Relaxed structures: Fm-3m HoS(100) on Pm-3m NdZn(100)

9 cells of HoS(100) on 10 of NdZn(100), with [01-1] along [013]; the film is strained by −0.2% and −0.2% in the plane and +0.3% along its normal. The learned potential PET-MAD placed the film on the substrate, for up to three pairs of terminations. DFT then relaxed up to 6 Å on each side of the interface, with the rest of the substrate held and the rest of the film rigid, and the same atoms of each slab alone.

The interface (45 Ho, 40 Nd, 45 S and 40 Zn atoms), relaxed in r2SCAN+rVV10:
170
Lattice="3.6519 10.9557 0 -10.9557 3.6519 0 0 0 40.32" pbc="T T F"
Nd -7.3 3.644 6.807
Nd -3.648 3.644 6.807
Nd 0.004 3.644 6.807
Nd -7.3 7.296 6.807
Nd -3.648 7.296 6.807
Nd 0.003 7.296 6.807
Nd -7.3 10.948 6.807
Nd -3.648 10.948 6.807
Nd 0.003 10.948 6.807
Nd -7.3 14.6 6.807
Zn -1.821 1.821 8.546
Zn -9.125 5.473 8.546
Zn -5.473 5.473 8.546
Zn -1.821 5.473 8.546
Zn -9.125 9.125 8.546
Zn -5.473 9.125 8.546
Zn -1.821 9.125 8.546
Zn 1.831 9.125 8.546
Zn -5.473 12.777 8.546
Zn -1.821 12.777 8.546
Nd -7.305 3.65 10.531
Nd -3.653 3.65 10.531
Nd -0.001 3.65 10.531
Nd -7.305 7.302 10.531
Nd -3.653 7.302 10.531
Nd -0.001 7.302 10.531
Nd -7.305 10.954 10.531
Nd -3.653 10.954 10.531
Nd -0.001 10.954 10.531
Nd 3.651 10.954 10.531
Zn -5.478 1.826 12.405
Zn -1.826 1.826 12.405
Zn -9.13 5.478 12.405
Zn -5.478 5.478 12.405
Zn -1.826 5.478 12.405
Zn 1.826 5.478 12.405
Zn -5.478 9.13 12.405
Zn -1.826 9.13 12.405
Zn 1.826 9.13 12.405
Zn -5.478 12.782 12.405
Nd 0 0 14.23
Nd -7.304 3.652 14.23
Nd -3.652 3.652 14.23
Nd 0 3.652 14.23
Nd -7.304 7.304 14.23
Nd -3.652 7.304 14.23
Nd 0 7.304 14.23
Nd -7.304 10.956 14.23
Nd -3.652 10.956 14.23
Nd 0 10.956 14.23
Zn -5.394 9.272 15.842
Zn -1.894 1.582 16.021
Zn -5.392 1.859 15.995
Zn -5.402 5.331 16.013
Zn -2.052 8.902 16.189
Zn 1.831 9.422 16.212
Zn -5.52 12.765 16.189
Zn -2.106 5.74 16.359
Zn -8.805 5.789 16.36
Zn -9.302 8.366 16.706
Nd -7.563 10.808 17.294
Nd -10.701 4.016 17.826
Nd -3.294 3.392 17.94
Nd -6.954 3.573 17.913
Nd -0.307 10.812 17.945
Nd -3.668 11.002 17.921
Nd -0.183 7.274 18.048
Nd -4.557 7.453 17.968
Zn 2.047 9.308 18.995
Zn -6.011 12.435 19.117
Nd -0.203 3.885 19.273
Zn -2.483 5.903 19.378
Nd -7.813 6.536 19.369
Zn -8.757 9.341 19.374
Zn -6.083 9.666 19.637
Zn -2.28 8.723 19.666
Zn -1.891 1.082 19.786
Zn -5.31 1.91 19.836
Zn -4.957 5.104 19.809
Zn -8.836 3.594 20.118
Ho -4.058 11.411 21.49
Ho -0.362 10.196 21.572
Ho -7.689 12.614 21.565
Ho -5.204 7.748 21.846
Ho -2.894 2.935 21.881
Ho -1.592 6.579 22.023
Ho -6.522 4.08 22.115
S -0.417 4.111 22.19
Ho -10.19 5.309 22.152
Ho -8.921 8.989 22.18
S -4.062 5.335 22.329
S -7.694 6.553 22.25
S 0.84 7.814 22.259
S -2.813 9.056 22.288
S -6.44 10.229 22.277
S 2.003 11.375 22.306
S -1.652 12.564 22.326
S -5.303 13.74 22.387
S -2.843 2.906 24.853
S -6.499 4.121 24.918
Ho -0.394 4.131 24.912
S -10.155 5.346 24.915
Ho -7.721 6.559 24.941
S -1.628 6.556 24.885
S -5.274 7.782 24.854
S -8.926 8.998 24.929
S -0.408 10.21 24.896
S -4.06 11.425 24.916
S -7.718 12.64 24.905
Ho -4.069 5.347 24.986
Ho 0.802 7.77 24.967
Ho -2.827 8.987 24.979
Ho -6.503 10.208 24.973
Ho 2.027 11.419 24.986
Ho -1.632 12.643 24.998
Ho -5.285 13.878 25.017
Ho -2.845 2.905 27.677
Ho -6.497 4.122 27.677
S -0.41 4.122 27.677
Ho -10.149 5.339 27.677
S -4.062 5.339 27.677
S -7.714 6.557 27.677
Ho -1.627 6.557 27.677
Ho -5.279 7.774 27.677
S 0.807 7.774 27.677
Ho -8.931 8.991 27.677
S -2.845 8.991 27.677
S -6.497 10.209 27.677
Ho -0.41 10.209 27.677
Ho -4.062 11.426 27.677
S 2.024 11.426 27.677
Ho -7.714 12.643 27.677
S -1.627 12.643 27.677
S -5.279 13.861 27.677
S -2.846 2.906 30.394
S -6.498 4.123 30.394
S -10.149 5.34 30.394
S -1.628 6.558 30.394
S -5.28 7.775 30.394
S -8.932 8.992 30.394
S -0.411 10.21 30.394
S -4.063 11.427 30.394
S -7.715 12.644 30.394
Ho -0.411 4.122 30.468
Ho -4.063 5.34 30.468
Ho -7.715 6.557 30.468
Ho 0.807 7.774 30.468
Ho -2.845 8.992 30.468
Ho -6.497 10.209 30.468
Ho 2.024 11.426 30.468
Ho -1.628 12.644 30.468
Ho -5.28 13.861 30.468
Ho -2.845 2.906 33.03
Ho -6.497 4.124 33.03
Ho -10.149 5.341 33.03
Ho -1.628 6.558 33.03
Ho -5.28 7.776 33.03
Ho -8.932 8.993 33.03
Ho -0.411 10.21 33.03
Ho -4.062 11.428 33.03
Ho -7.714 12.645 33.03
S -0.411 4.124 33.348
S -4.062 5.341 33.348
S -7.714 6.558 33.348
S 0.807 7.776 33.348
S -2.845 8.993 33.348
S -6.497 10.21 33.348
S 2.024 11.427 33.348
S -1.628 12.645 33.348
S -5.28 13.862 33.348

The strained slab of Fm-3m HoS(100) alone (45 Ho and 45 S atoms), relaxed in r2SCAN+rVV10:
90
Lattice="3.6519 10.9557 0 -10.9557 3.6519 0 0 0 25.6" pbc="T T F"
S -0.471 4.139 7.181
S -4.122 5.357 7.181
S -7.774 6.574 7.181
S 0.747 7.791 7.181
S -2.905 9.009 7.181
S -6.557 10.226 7.181
S 1.964 11.443 7.181
S -1.688 12.66 7.181
S -5.34 13.878 7.181
Ho -2.905 2.922 7.547
Ho -6.557 4.139 7.547
Ho -10.209 5.357 7.547
Ho -1.688 6.574 7.547
Ho -5.34 7.791 7.547
Ho -8.992 9.009 7.547
Ho -0.471 10.226 7.547
Ho -4.122 11.443 7.547
Ho -7.774 12.661 7.547
Ho -0.47 4.139 10.017
Ho -4.122 5.357 10.017
Ho -7.774 6.574 10.017
Ho 0.747 7.791 10.017
Ho -2.905 9.008 10.017
Ho -6.557 10.226 10.017
Ho 1.964 11.443 10.017
Ho -1.688 12.66 10.017
Ho -5.34 13.878 10.017
S -2.905 2.922 10.141
S -6.557 4.139 10.141
S -10.209 5.357 10.141
S -1.688 6.574 10.141
S -5.34 7.791 10.141
S -8.992 9.009 10.141
S -0.47 10.226 10.141
S -4.122 11.443 10.141
S -7.774 12.66 10.141
Ho -2.905 2.922 12.802
Ho -6.557 4.139 12.802
S -0.47 4.139 12.802
Ho -10.209 5.357 12.802
S -4.122 5.357 12.802
S -7.774 6.574 12.802
Ho -1.688 6.574 12.802
Ho -5.34 7.791 12.802
S 0.747 7.791 12.802
Ho -8.992 9.009 12.802
S -2.905 9.009 12.802
S -6.557 10.226 12.802
Ho -0.47 10.226 12.802
Ho -4.122 11.443 12.802
S 1.964 11.443 12.802
Ho -7.774 12.661 12.802
S -1.688 12.661 12.802
S -5.34 13.878 12.802
S -2.906 2.923 15.518
S -6.558 4.14 15.518
S -10.21 5.358 15.518
S -1.689 6.575 15.518
S -5.34 7.792 15.518
S -8.992 9.01 15.518
S -0.471 10.227 15.518
S -4.123 11.444 15.518
S -7.775 12.662 15.518
Ho -0.471 4.14 15.593
Ho -4.123 5.357 15.593
Ho -7.775 6.574 15.593
Ho 0.746 7.792 15.593
Ho -2.905 9.009 15.593
Ho -6.557 10.226 15.593
Ho 1.964 11.444 15.593
Ho -1.688 12.661 15.593
Ho -5.34 13.878 15.593
Ho -2.905 2.924 18.154
Ho -6.557 4.141 18.154
Ho -10.209 5.358 18.154
Ho -1.688 6.576 18.154
Ho -5.34 7.793 18.154
Ho -8.992 9.01 18.154
Ho -0.471 10.228 18.154
Ho -4.123 11.445 18.154
Ho -7.775 12.662 18.154
S -0.471 4.141 18.472
S -4.123 5.358 18.472
S -7.775 6.576 18.472
S 0.747 7.793 18.472
S -2.905 9.01 18.472
S -6.557 10.228 18.472
S 1.964 11.445 18.472
S -1.688 12.662 18.472
S -5.34 13.879 18.472

The interface (45 Ho, 40 Nd, 45 S and 40 Zn atoms), relaxed in r2SCAN+rVV10:
170
Lattice="3.6519 10.9557 0 -10.9557 3.6519 0 0 0 40.96" pbc="T T F"
Zn -1.818 1.819 6.782
Zn -9.122 5.471 6.782
Zn -5.47 5.471 6.782
Zn -1.818 5.471 6.782
Zn -9.122 9.123 6.782
Zn -5.47 9.123 6.782
Zn -1.818 9.123 6.782
Zn 1.834 9.123 6.782
Zn -5.47 12.775 6.782
Zn -1.818 12.775 6.782
Nd -7.3 3.645 8.525
Nd -3.648 3.645 8.525
Nd 0.004 3.645 8.525
Nd -7.3 7.297 8.525
Nd -3.648 7.297 8.525
Nd 0.004 7.297 8.525
Nd -7.3 10.949 8.525
Nd -3.648 10.949 8.525
Nd 0.004 10.949 8.525
Nd -7.3 14.601 8.525
Zn -5.473 1.824 10.429
Zn -1.821 1.824 10.429
Zn -9.125 5.476 10.429
Zn -5.473 5.476 10.429
Zn -1.821 5.476 10.429
Zn -9.125 9.128 10.429
Zn -5.473 9.128 10.429
Zn -1.821 9.128 10.429
Zn 1.831 9.128 10.429
Zn -5.473 12.78 10.429
Nd 0 0 12.348
Nd -7.304 3.652 12.348
Nd -3.652 3.652 12.348
Nd 0 3.652 12.348
Nd -7.304 7.304 12.348
Nd -3.652 7.304 12.348
Nd 0 7.304 12.348
Nd -7.304 10.956 12.348
Nd -3.652 10.956 12.348
Nd 0 10.956 12.348
Zn -5.478 1.826 14.174
Zn -1.826 1.826 14.174
Zn -9.13 5.478 14.174
Zn -5.478 5.478 14.174
Zn -1.826 5.478 14.174
Zn 1.826 5.478 14.174
Zn -5.478 9.13 14.174
Zn -1.826 9.13 14.174
Zn 1.826 9.13 14.174
Zn -5.478 12.782 14.174
Nd -7.254 3.58 15.943
Nd 0.037 3.646 15.862
Nd -3.705 7.43 15.942
Nd -7.209 11.007 15.923
Nd -3.609 3.552 15.971
Nd -0.142 7.299 16.013
Nd -0.133 10.914 15.97
Nd -7.264 14.566 16.008
Nd -7.234 7.394 16.074
Nd -3.691 10.965 16.107
Zn -5.285 5.391 17.586
Zn 1.748 9.023 17.564
Zn -8.91 5.513 17.687
Zn -1.808 1.529 17.759
Zn -2.424 5.513 17.911
Zn 1.831 6.047 17.863
Zn -1.73 12.735 17.969
Zn -5.292 13.001 18.048
Zn -2.018 9.014 18.061
Zn -5.728 9.47 18.165
Nd -0.053 3.786 18.862
Nd -6.787 3.921 19.721
Nd 0.18 10.451 19.72
Nd -0.631 6.841 19.844
Nd -4.318 7.264 19.761
Nd -7.919 7.918 19.836
Nd -3.599 11.057 19.803
Nd -7.447 11.652 19.775
Nd -3.175 3.078 19.855
Nd -10.41 4.288 19.852
S -2.495 2.551 22.626
S -6.118 3.721 22.585
Ho -0.019 3.729 22.606
S -9.798 4.898 22.623
S -1.183 6.204 22.623
S -4.856 7.381 22.612
S -8.492 8.542 22.619
S -0.013 9.831 22.592
S -3.664 11.026 22.631
S -7.31 12.22 22.615
Ho -2.423 8.631 22.728
Ho -6.061 9.784 22.726
Ho -1.269 12.262 22.734
Ho -4.9 13.423 22.731
Ho -3.67 4.997 22.763
Ho -7.297 6.11 22.771
Ho 1.258 7.384 22.767
Ho 2.372 11.013 22.77
Ho -2.454 2.514 25.34
Ho -6.099 3.724 25.327
S -0.014 3.722 25.346
Ho -9.76 4.935 25.338
Ho -1.223 6.161 25.34
Ho -4.887 7.373 25.337
Ho -8.531 8.584 25.337
Ho -0.014 9.808 25.331
Ho -3.667 11.028 25.345
Ho -7.319 12.247 25.337
S -3.662 4.944 25.407
S -7.324 6.153 25.411
S 1.207 7.37 25.408
S -2.451 8.592 25.396
S -6.101 9.81 25.395
S 2.416 11.031 25.412
S -1.232 12.242 25.399
S -4.882 13.461 25.397
S -2.452 2.505 28.094
S -6.104 3.723 28.094
Ho -0.018 3.723 28.094
S -9.756 4.94 28.094
Ho -3.669 4.94 28.094
Ho -7.321 6.157 28.094
S -1.235 6.157 28.094
S -4.887 7.375 28.094
Ho 1.2 7.375 28.094
S -8.539 8.592 28.094
Ho -2.452 8.592 28.094
Ho -6.104 9.809 28.094
S -0.018 9.809 28.094
S -3.669 11.027 28.094
Ho 2.417 11.027 28.094
S -7.321 12.244 28.094
Ho -1.235 12.244 28.094
Ho -4.887 13.461 28.094
S -0.018 3.724 30.811
S -3.67 4.941 30.811
S -7.322 6.158 30.811
S 1.199 7.376 30.811
S -2.453 8.593 30.811
S -6.105 9.81 30.811
S 2.416 11.028 30.811
S -1.236 12.245 30.811
S -4.888 13.462 30.811
Ho -2.453 2.506 30.885
Ho -6.105 3.723 30.885
Ho -9.757 4.94 30.885
Ho -1.235 6.158 30.885
Ho -4.887 7.375 30.885
Ho -8.539 8.592 30.885
Ho -0.018 9.81 30.885
Ho -3.67 11.027 30.885
Ho -7.322 12.244 30.885
Ho -0.018 3.724 33.447
Ho -3.67 4.942 33.447
Ho -7.322 6.159 33.447
Ho 1.199 7.376 33.447
Ho -2.453 8.594 33.447
Ho -6.104 9.811 33.447
Ho 2.417 11.028 33.447
Ho -1.235 12.246 33.447
Ho -4.887 13.463 33.447
S -2.453 2.507 33.765
S -6.104 3.724 33.765
S -9.756 4.942 33.765
S -1.235 6.159 33.765
S -4.887 7.376 33.765
S -8.539 8.594 33.765
S -0.018 9.811 33.765
S -3.67 11.028 33.765
S -7.322 12.245 33.765
